Relaxed surfaces of SbAl3Te6 (P-31c)

Miller indices refer to the conventional cell with roughly a = 12.2 Å, c = 6.6 Å. A slab's termination, or an adsorbate's site, needn't be the most stable one. Unless it was free, the lattice is the bulk crystal's, which may come from another functional.

A (10-10) slab (6 Al, 2 Sb and 12 Te atoms), relaxed in r2SCAN with the first 7 atoms held:
20
Lattice="6.6282 0 0 0 12.4007 0 0 0 23.0297" pbc="T T F"
Te 3.41 4.681 9.892
Te 6.532 7.72 9.892
Te 6.532 3.532 11.882
Te 3.41 8.869 11.882
Sb 4.971 6.2 12.096
Te 3.218 1.149 13.258
Te 0.096 11.252 13.258
Te 0.08 4.668 7.163
Te 3.234 7.733 7.163
Al 4.971 6.2 8.258
Al 1.657 6.2 8.491
Al 1.607 3.309 13.844
Al 1.707 9.092 13.844
Al 4.985 3.061 13.995
Al 4.957 9.34 13.995
Te 3.367 5.001 14.692
Te 6.575 7.399 14.692
Sb 1.657 0 15.361
Te 0.07 2.599 15.91
Te 3.244 9.802 15.91

A (11-20) slab (12 Al, 4 Sb and 24 Te atoms), relaxed in r2SCAN:
40
Lattice="6.6282 0 0 0 21.4787 0 0 0 30.5837" pbc="T T F"
Te 0.24 5.121 7.552
Al 5.141 5.73 9.338
Te 3.418 7.623 9.335
Al 1.83 5.612 9.506
Te 3.534 3.548 9.839
Te 3.187 20.111 10.551
Te 0.007 1.422 10.705
Te 0.123 5.972 11.564
Al 4.955 21.354 12.027
Al 1.739 0.149 12.194
Sb 1.578 17.967 12.165
Sb 5.13 3.668 12.252
Te 6.582 15.408 12.928
Te 0.047 19.919 13.541
Te 3.595 5.909 13.749
Te 3.5 1.114 13.818
Te 3.081 17.93 14.57
Al 4.826 15.883 14.81
Al 1.464 15.764 15.096
Te 0.092 3.153 15.252
Te 3.222 13.892 15.332
Al 1.85 5.025 15.488
Al 5.116 5.143 15.773
Te 0.233 7.19 16.013
Te 6.442 11.853 16.766
Te 6.347 16.648 16.835
Te 3.267 9.18 17.043
Te 3.36 4.669 17.656
Sb 4.812 14.407 18.332
Sb 1.736 7.228 18.419
Al 1.575 10.889 18.389
Al 4.988 10.615 18.557
Te 3.191 16.712 19.02
Te 3.308 12.161 19.879
Te 0.127 9.371 20.032
Te 6.409 14.287 20.744
Al 1.484 16.351 21.077
Al 4.801 16.47 21.246
Te 6.525 18.362 21.249
Te 3.074 15.86 23.032

A (30-31) slab (24 Al, 8 Sb and 48 Te atoms), relaxed in r2SCAN with the first 36 atoms held:
80
Lattice="12.4007 0 0 6.2004 22.5993 0 0 0 28.0755" pbc="T T F"
Te 13.549 5.254 11.486
Sb 6.2 3.159 11.675
Al 3.235 6.889 11.744
Al 9.165 6.889 11.744
Al 12.401 18.151 11.813
Te 7.349 8.767 11.956
Te 10.881 16.029 12.053
Te 9.733 12.337 12.32
Te 8.869 4.431 12.605
Te 7.72 0.739 12.873
Te 11.252 8 12.969
Al 12.401 21.215 13.113
Al 2.965 9.879 13.182
Al 9.436 9.879 13.182
Sb 12.401 13.608 13.25
Te 5.052 11.513 13.44
Te 13.92 19.114 13.719
Te 15.069 15.083 13.804
Te 3.532 7.516 14.272
Te 4.681 3.485 14.356
Te 13.549 11.086 14.636
Sb 6.2 8.991 14.825
Al 9.165 12.721 14.894
Al 15.636 12.721 14.894
Al 6.2 1.384 14.962
Te 7.349 14.599 15.106
Te 10.881 21.861 15.203
Te 9.733 18.169 15.47
Te 8.869 10.263 15.755
Te 7.72 6.571 16.023
Te 11.252 13.832 16.119
Al 6.2 4.448 16.263
Al 9.436 15.711 16.331
Al 15.366 15.711 16.331
Sb 12.401 19.44 16.4
Te 5.052 17.345 16.589
Te 11.161 22.35 7.087
Te 2.942 3.614 7.43
Te 10.893 14.442 8.026
Al 4.439 1.831 8.465
Sb 12.346 20.318 8.605
Te 7.24 2.885 8.766
Te 10.762 10.112 8.873
Te 9.663 6.487 9.184
Al 8.92 0.997 9.284
Al 11.738 12.412 9.25
Te 14.933 21.078 9.351
Te 11.155 2.108 9.624
Te 13.962 17.439 9.846
Al 12.381 15.391 9.931
Al 2.988 4.158 9.955
Al 9.509 4.04 10.083
Sb 12.24 8.048 10.204
Te 5.139 5.731 10.395
Te 13.801 13.167 10.599
Te 2.608 9.261 10.651
Te 3.67 1.725 10.96
Te 10.887 20.304 11.124
Te 7.715 2.295 16.951
Te 14.932 20.874 17.116
Te 15.993 13.338 17.424
Te 4.8 9.432 17.476
Te 13.462 16.868 17.681
Sb 6.361 14.551 17.872
Al 9.092 18.559 17.992
Al 6.22 7.208 18.145
Al 15.613 18.441 18.12
Te 4.639 5.16 18.229
Te 7.446 20.492 18.452
Te 3.668 1.521 18.725
Al 6.863 10.187 18.825
Al 9.681 21.602 18.791
Te 8.938 16.112 18.891
Te 7.839 12.487 19.202
Te 11.361 19.715 19.309
Sb 6.255 2.281 19.471
Al 14.162 20.768 19.611
Te 7.708 8.158 20.049
Te 15.659 18.986 20.646
Te 7.44 0.249 20.988

A (20-21) slab (18 Al, 6 Sb and 36 Te atoms), relaxed in r2SCAN with the first 20 atoms held:
60
Lattice="12.4007 0 0 6.2004 17.0606 0 0 0 25.9426" pbc="T T F"
Te 11.252 8.06 11.312
Te 9.733 12.442 11.475
Te 4.681 3.366 11.841
Al 9.436 9.867 11.868
Al 15.366 9.867 11.868
Te 10.881 16.119 11.894
Al 6.2 1.189 12.049
Te 5.052 11.426 12.423
Te 3.532 7.344 12.503
Sb 12.401 13.52 12.624
Sb 6.2 8.691 13.319
Te 15.069 14.867 13.44
Te 13.549 10.785 13.52
Al 6.2 3.961 13.893
Te 7.72 6.091 14.049
Te 7.72 1.784 14.101
Al 9.165 12.344 14.075
Al 15.636 12.344 14.075
Te 8.869 9.769 14.468
Te 7.349 14.151 14.63
Te 12.413 3.504 6.846
Te 9.863 6.915 7.53
Te 10.715 15.127 7.643
Te 10.607 10.802 7.712
Te 4.128 5.855 7.977
Al 2.111 4.058 8.249
Te 3.566 1.885 8.397
Al 11.665 12.971 8.529
Sb 12.063 8.601 8.588
Al 11.171 4.843 8.652
Sb 5.724 3.435 9.122
Te 14.971 9.649 9.305
Al 12.226 15.836 9.625
Te 7.546 0.925 9.781
Al 2.905 7.101 9.93
Te 13.765 13.595 9.884
Al 9.142 6.872 10.069
Te 13.341 5.287 10.319
Te 9.293 4.341 10.474
Te 7.399 8.815 10.479
Te 3.108 0.809 15.468
Te 11.202 13.396 15.464
Te 17.661 16.924 15.624
Al 9.459 15.339 15.874
Al 15.696 15.11 16.013
Te 4.836 8.616 16.059
Te 4.855 4.225 16.162
Al 6.375 6.375 16.318
Te 16.031 12.562 16.637
Sb 6.677 1.715 16.821
Al 1.23 0.307 17.29
Al 6.936 9.24 17.413
Sb 6.538 13.61 17.355
Te 8.835 3.265 17.546
Al 10.29 1.092 17.693
Te 14.473 16.355 17.966
Te 7.994 11.409 18.231
Te 7.886 7.084 18.3
Te 8.738 15.296 18.412
Te 12.388 1.646 19.097
